Relaxed structures: CsGaOSe

In CsGaOSe, every Se atom was replaced by S or Te. Each began in the structure of CsGaOSe, and the atoms and the lattice relaxed within its symmetry.

CsGaOSe (Pmm2), unstable to distortion according to a learned potential, relaxed in WC (SIESTA):
{"group": "Pmm2", "cell": {"a": 3.416, "b": 4.095, "c": 7.243}, "sites": [["Cs", "1d", 0.5, 0.5, 0.5718], ["Ga", "1a", 0, 0, 0.9688], ["O", "1c", 0.5, 0, 0.8322], ["Se", "1b", 0, 0.5, 0.1571]]}

CsGaOS (Pmm2), unstable to distortion according to a learned potential, relaxed in WC (SIESTA):
{"group": "Pmm2", "cell": {"a": 3.388, "b": 3.849, "c": 7.111}, "sites": [["Cs", "1d", 0.5, 0.5, 0.556], ["Ga", "1a", 0, 0, 0.9786], ["O", "1c", 0.5, 0, 0.8371], ["S", "1b", 0, 0.5, 0.1583]]}
